Relaxed crystal structures

NaV2O4 (Pmmn), relaxed in r2SCAN+U:
{"group": "Pmmn", "origin": 2, "cell": {"a": 5.982, "b": 11.265, "c": 4.948}, "sites": [["Na", "2a", 0.25, 0.25, 0.1561], ["Na", "2b", 0.25, 0.75, 0.4704], ["V", "4c", 0, 0, 0], ["V", "4e", 0.25, 0.01, 0.5168], ["O", "4e", 0.25, 0.0977, 0.8258], ["O", "4e", 0.25, 0.5824, 0.1808], ["O", "8g", 0.0058, 0.5929, 0.6631]]}

LiV2O4 (P41), relaxed in r2SCAN+U:
{"group": "P4_1", "cell": {"a": 5.835, "c": 8.282}, "sites": [["Li", "4a", 0.2496, 0.2526, 0.375], ["V", "4a", 0.0048, 0.253, -0.0004], ["V", "4a", 0.5039, 0.2484, 0.001], ["O", "4a", 0.2519, 0.0227, 0.9887], ["O", "4a", 0.268, 0.479, 0.9884], ["O", "4a", 0.7385, 0.0255, 0.0082], ["O", "4a", 0.7531, 0.4793, 0.0129]]}

NaLa3V4O12 (P1), relaxed in r2SCAN+U:
{"group": "P1", "cell": {"a": 5.495, "b": 5.484, "c": 7.709, "alpha": 90.14, "beta": 89.75, "gamma": 90.02}, "sites": [["Na", "1a", 0.995, 0.02, 0.25], ["La", "1a", 0.0053, 0.99, 0.7511], ["La", "1a", 0.5023, 0.4919, 0.7494], ["La", "1a", 0.5147, 0.5261, 0.2493], ["V", "1a", 0.5016, 0.0087, 0.0103], ["V", "1a", 0.0032, 0.5055, 0.4905], ["V", "1a", 0.0037, 0.5062, 0.0033], ["V", "1a", 0.5029, 0.0075, 0.4959], ["O", "1a", 0.0585, 0.4905, 0.2603], ["O", "1a", 0.9475, 0.5215, 0.7415], ["O", "1a", 0.5627, 0.004, 0.7577], ["O", "1a", 0.4432, 1.0103, 0.2394], ["O", "1a", 0.726, 0.2842, 0.0208], ["O", "1a", 0.275, 0.7346, 0.9693], ["O", "1a", 0.2373, 0.242, 0.9578], ["O", "1a", 0.7687, 0.7735, 0.0319], ["O", "1a", 0.72, 0.2887, 0.478], ["O", "1a", 0.2765, 0.7323, 0.5297], ["O", "1a", 0.234, 0.2382, 0.5427], ["O", "1a", 0.7679, 0.7745, 0.4677]]}

CrV2O6 (P42nm), relaxed in r2SCAN+U:
{"group": "P4_2nm", "cell": {"a": 4.477, "c": 8.758}, "sites": [["Cr", "2a", 0, 0, 0], ["V", "2a", 0, 0, 0.3304], ["V", "2a", 0, 0, 0.6594], ["O", "4c", 0.3051, 0.3051, 0.0106], ["O", "4c", 0.2993, 0.2993, 0.331], ["O", "4c", 0.299, 0.299, 0.6708]]}

Cr3V2O10 (C2/m), relaxed in r2SCAN+U:
{"group": "C2/m", "cell": {"a": 13.241, "b": 6.305, "c": 6.994, "beta": 94.61}, "sites": [["V", "2a", 0, 0, 0], ["V", "2c", 0, 0, 0.5], ["V", "4i", 0.3947, 0, 0.4122], ["Cr", "4i", 0.2005, 0, 0.1978], ["Cr", "4i", 0.1011, 0.5, 0.0932], ["Cr", "4i", 0.3003, 0.5, 0.2925], ["O", "4g", 0, 0.2993, 0], ["O", "8j", 0.2014, 0.3001, 0.194], ["O", "8j", 0.4044, 0.3035, 0.409], ["O", "4i", 0.1536, 0.5, 0.8435], ["O", "4i", 0.3665, 0.5, 0.0591], ["O", "4i", 0.5573, 0.5, 0.2552], ["O", "4i", 0.7662, 0.5, 0.4635], ["O", "4i", 0.9595, 0.5, 0.6516]]}

Cr3V2O10 (Cm), relaxed in r2SCAN+U:
{"group": "Cm", "cell": {"a": 13.281, "b": 6.28, "c": 7.059, "beta": 94.87}, "sites": [["V", "2a", 0.003, 0, 0.017], ["V", "2a", 0.9905, 0, 0.5179], ["V", "2a", 0.3917, 0, 0.4004], ["V", "2a", 0.6041, 0, 0.567], ["Cr", "2a", 0.2028, 0, 0.1782], ["Cr", "2a", 0.7938, 0, 0.7911], ["Cr", "2a", 0.6, 0, 0.0758], ["Cr", "2a", 0.3966, 0, 0.891], ["Cr", "2a", 0.8, 0, 0.2755], ["Cr", "2a", 0.1963, 0, 0.6937], ["O", "4b", -0.0024, 0.2967, 0.9853], ["O", "4b", 0.2011, 0.3, 0.1768], ["O", "4b", 0.7954, 0.3, 0.7916], ["O", "4b", 0.4036, 0.3042, 0.3932], ["O", "4b", 0.5914, 0.3035, 0.5777], ["O", "2a", 0.6507, 0, 0.8272], ["O", "2a", 0.3458, 0, 0.142], ["O", "2a", 0.8654, 0, 0.0418], ["O", "2a", 0.1314, 0, 0.9263], ["O", "2a", 0.0589, 0, 0.2418], ["O", "2a", 0.9361, 0, 0.7273], ["O", "2a", 0.2646, 0, 0.4478], ["O", "2a", 0.7312, 0, 0.5212], ["O", "2a", 0.4555, 0, 0.634], ["O", "2a", 0.5405, 0, 0.3344]]}

CrVO4 (C2/m), relaxed in r2SCAN+U:
{"group": "C2/m", "cell": {"a": 9.039, "b": 5.915, "c": 4.524, "beta": 94.05}, "sites": [["Cr", "4g", 0, 0.2511, 0], ["V", "4i", 0.2737, 0, 0.4484], ["O", "8j", 0.1515, 0.2649, 0.6982], ["O", "4i", 0.1, 0, 0.212], ["O", "4i", 0.3928, 0, 0.796]]}

Cr3V2O10 (P42/mnm), relaxed in r2SCAN+U:
{"group": "P4_2/mnm", "cell": {"a": 4.487, "c": 14.447}, "sites": [["Cr", "2a", 0, 0, 0], ["V", "4e", 0, 0, 0.1987], ["Cr", "4e", 0, 0, 0.4001], ["O", "4f", 0.3008, 0.3008, 0], ["O", "8j", 0.3034, 0.3034, 0.2049], ["O", "8j", 0.3063, 0.3063, 0.3942]]}

NaV2O4 (Pnma), relaxed in r2SCAN+U:
{"group": "Pnma", "cell": {"a": 9.196, "b": 2.958, "c": 10.412}, "sites": [["Na", "4c", 0.7561, 0.25, 0.6512], ["V", "4c", 0.4156, 0.25, 0.1032], ["V", "4c", 0.4358, 0.25, 0.6135], ["O", "4c", 0.1994, 0.25, 0.1481], ["O", "4c", 0.113, 0.25, 0.4811], ["O", "4c", 0.521, 0.25, 0.7762], ["O", "4c", 0.4216, 0.25, 0.4329]]}

NaV2O4 (Pnma), relaxed in r2SCANh:
{"group": "Pnma", "cell": {"a": 9.185, "b": 2.952, "c": 10.351}, "sites": [["Na", "4c", 0.7559, 0.25, 0.651], ["V", "4c", 0.4161, 0.25, 0.1026], ["V", "4c", 0.436, 0.25, 0.6139], ["O", "4c", 0.1982, 0.25, 0.148], ["O", "4c", 0.1131, 0.25, 0.4805], ["O", "4c", 0.5211, 0.25, 0.7748], ["O", "4c", 0.4222, 0.25, 0.4332]]}
